Relaxed structures: P-3m1 MgCl2(0001) on I41/amd TiO2(101)

5 cells of MgCl2(0001) on 3 of TiO2(101), with [11-20] along [010]; the film is strained by +4.7% and −1.8% in the plane and −0.7% along its normal. The learned potential PET-MAD placed the film on the substrate, for up to three pairs of terminations. DFT then relaxed up to 6 Å on each side of the interface, with the rest of the substrate held and the rest of the film rigid, and the same atoms of each slab alone.

The interface (40 Cl, 20 Mg, 72 O and 36 Ti atoms), relaxed in r2SCAN+rVV10:
168
Lattice="3.7853 0 0 -1.8927 15.3624 0 0 0 56" pbc="T T F"
O -0.004 0.949 6.727
O 1.888 6.07 6.727
O -0.004 11.191 6.727
O 1.89 3.062 7.36
O -0.002 8.183 7.36
O 1.89 13.304 7.36
Ti -0.004 2.561 7.581
Ti 1.889 7.681 7.581
Ti -0.004 12.802 7.581
O -0.003 4.516 8.131
Ti 1.884 4.893 8.149
O 1.89 9.636 8.131
Ti -0.009 10.013 8.149
O -0.003 14.757 8.131
Ti 1.884 15.134 8.149
O -0.002 1.625 9.09
O 1.891 6.746 9.09
O -0.002 11.867 9.09
O 1.891 4.502 10.188
O -0.001 9.622 10.188
O 1.891 14.743 10.188
Ti 0.004 1.137 10.985
Ti 1.897 6.258 10.985
Ti 0.004 11.379 10.985
O 1.893 1.54 11.111
O 0 6.661 11.111
O 1.893 11.782 11.111
O 0 3.019 11.666
O 1.893 8.139 11.666
O 0 13.26 11.666
Ti 1.893 3.386 11.812
Ti 0 8.506 11.812
Ti 1.893 13.627 11.812
O 0 0.108 12.546
O 1.893 5.229 12.546
O 0 10.35 12.546
O 1.893 3.053 13.717
O 0 8.174 13.717
O 1.893 13.295 13.717
Ti 1.893 4.897 14.45
Ti 0 10.018 14.45
Ti 1.893 15.138 14.45
O 1.893 0.143 14.596
O 0 5.264 14.596
O 1.893 10.384 14.596
O 0 1.62 15.184
O 1.893 6.74 15.184
O 0 11.861 15.184
Ti 1.893 1.986 15.33
Ti 0 7.107 15.33
Ti 1.893 12.228 15.33
O 1.893 3.83 16.063
O 0 8.951 16.063
O 1.893 14.072 16.063
O 1.893 1.654 17.234
O 0 6.775 17.234
O 1.893 11.896 17.234
Ti 1.893 3.498 17.968
Ti 0 8.618 17.968
Ti 1.893 13.739 17.968
O 0 3.865 18.114
O 1.893 8.985 18.114
O 0 14.106 18.114
O 0 0.221 18.701
O 1.893 5.341 18.701
O 0 10.462 18.701
Ti 1.893 0.588 18.847
Ti 0 5.708 18.847
Ti 1.893 10.829 18.847
O 1.893 2.431 19.58
O 0 7.552 19.58
O 1.893 12.673 19.58
O 1.893 0.255 20.752
O 0 5.376 20.752
O 1.893 10.496 20.752
Ti 1.893 2.099 21.485
Ti 0 7.219 21.485
Ti 1.893 12.34 21.485
O 0 2.45 21.609
O 1.893 7.577 21.611
O 0 12.697 21.613
O 1.893 3.937 22.181
O 0 9.057 22.202
O 1.893 14.179 22.198
Ti -0.002 4.339 22.303
Ti 1.893 9.465 22.323
Ti 0.001 14.586 22.317
O 1.893 0.981 23.112
O 0 6.104 23.105
O 1.893 11.223 23.111
O 0.001 3.858 24.187
O 1.893 8.979 24.227
O 0 14.099 24.218
Ti 1.892 0.608 25.139
Ti 0.002 5.746 25.117
Ti 1.895 10.858 25.137
O 0 0.978 25.173
O 1.893 6.122 25.16
O 0.001 11.234 25.165
Ti 0 2.943 25.706
Ti 0.001 13.184 25.743
Ti 1.893 8.072 25.763
O 1.893 2.438 25.904
O 1.894 12.674 25.946
O 0.001 7.556 25.951
O 0 4.554 26.533
O 1.895 9.695 26.578
O 0.002 14.798 26.578
Cl 1.913 7.747 29.131
Cl 0.019 10.942 29.067
Cl 1.912 14.024 29.169
Cl 1.916 1.753 29.29
Cl 0.024 4.761 29.416
Mg 0.021 8.87 30.417
Mg 1.912 11.939 30.449
Mg 0.021 14.996 30.535
Mg 0.023 2.71 30.719
Mg 1.915 5.779 30.696
Cl 1.913 9.871 31.771
Cl 0.02 12.908 31.842
Cl 0.022 0.598 31.949
Cl 0.022 6.906 31.943
Cl 1.916 3.719 32.075
Cl 1.917 1.569 35.007
Cl 0.025 4.641 35.007
Cl 1.917 7.714 35.007
Cl 0.025 10.786 35.007
Cl 1.917 13.859 35.007
Mg 0.025 2.583 36.356
Mg 1.918 5.655 36.356
Mg 0.025 8.728 36.356
Mg 1.918 11.8 36.356
Mg 0.025 14.873 36.356
Cl 0.025 0.525 37.704
Cl 1.918 3.598 37.704
Cl 0.025 6.67 37.704
Cl 1.918 9.743 37.704
Cl 0.025 12.815 37.704
Cl 1.917 1.569 40.81
Cl 0.025 4.641 40.81
Cl 1.917 7.714 40.81
Cl 0.025 10.786 40.81
Cl 1.917 13.859 40.81
Mg 0.025 2.583 42.159
Mg 1.918 5.655 42.159
Mg 0.025 8.728 42.159
Mg 1.918 11.8 42.159
Mg 0.025 14.873 42.159
Cl 0.025 0.525 43.508
Cl 1.918 3.598 43.508
Cl 0.025 6.67 43.508
Cl 1.918 9.743 43.508
Cl 0.025 12.815 43.508
Cl 1.911 1.463 46.578
Cl 0.019 4.535 46.578
Cl 1.911 7.608 46.578
Cl 0.019 10.68 46.578
Cl 1.911 13.753 46.578
Mg 0.017 2.474 47.925
Mg 1.91 5.547 47.925
Mg 0.017 8.619 47.925
Mg 1.91 11.691 47.925
Mg 0.017 14.764 47.925
Cl 0.018 0.417 49.281
Cl 1.911 3.49 49.281
Cl 0.019 6.562 49.281
Cl 1.911 9.635 49.281
Cl 0.018 12.707 49.281

The strained slab of P-3m1 MgCl2(0001) alone (40 Cl and 20 Mg atoms), relaxed in r2SCAN+rVV10:
60
Lattice="3.7853 0 0 -1.8927 15.3624 0 0 0 33.6" pbc="T T F"
Cl 1.916 1.697 6.772
Cl 0.022 4.769 6.772
Cl 1.915 7.842 6.772
Cl 0.022 10.914 6.772
Cl 1.915 13.987 6.772
Mg 0.022 2.712 8.129
Mg 1.914 5.786 8.129
Mg 0.021 8.857 8.13
Mg 1.914 11.93 8.129
Mg 0.021 15.003 8.13
Cl 0.023 0.652 9.478
Cl 1.917 3.723 9.477
Cl 0.023 6.795 9.477
Cl 1.915 9.868 9.476
Cl 0.023 12.94 9.477
Cl 1.922 1.566 12.553
Cl 0.029 4.639 12.553
Cl 1.922 7.711 12.553
Cl 0.029 10.784 12.553
Cl 1.922 13.856 12.553
Mg 0.03 2.581 13.903
Mg 1.922 5.653 13.903
Mg 0.03 8.726 13.903
Mg 1.922 11.798 13.903
Mg 0.03 14.87 13.903
Cl 0.029 0.523 15.251
Cl 1.922 3.595 15.251
Cl 0.029 6.668 15.251
Cl 1.922 9.74 15.251
Cl 0.029 12.813 15.251
Cl 1.922 1.566 18.357
Cl 0.029 4.639 18.357
Cl 1.922 7.711 18.357
Cl 0.029 10.784 18.357
Cl 1.922 13.856 18.357
Mg 0.03 2.581 19.706
Mg 1.922 5.653 19.706
Mg 0.03 8.726 19.706
Mg 1.922 11.798 19.706
Mg 0.03 14.87 19.706
Cl 0.029 0.523 21.054
Cl 1.922 3.595 21.054
Cl 0.029 6.668 21.054
Cl 1.922 9.74 21.054
Cl 0.029 12.813 21.054
Cl 1.916 1.461 24.125
Cl 0.023 4.533 24.125
Cl 1.916 7.606 24.125
Cl 0.023 10.678 24.125
Cl 1.916 13.751 24.125
Mg 0.021 2.472 25.472
Mg 1.914 5.544 25.472
Mg 0.021 8.617 25.472
Mg 1.914 11.689 25.472
Mg 0.021 14.762 25.472
Cl 0.023 0.415 26.828
Cl 1.916 3.488 26.828
Cl 0.023 6.56 26.828
Cl 1.916 9.633 26.828
Cl 0.023 12.705 26.828
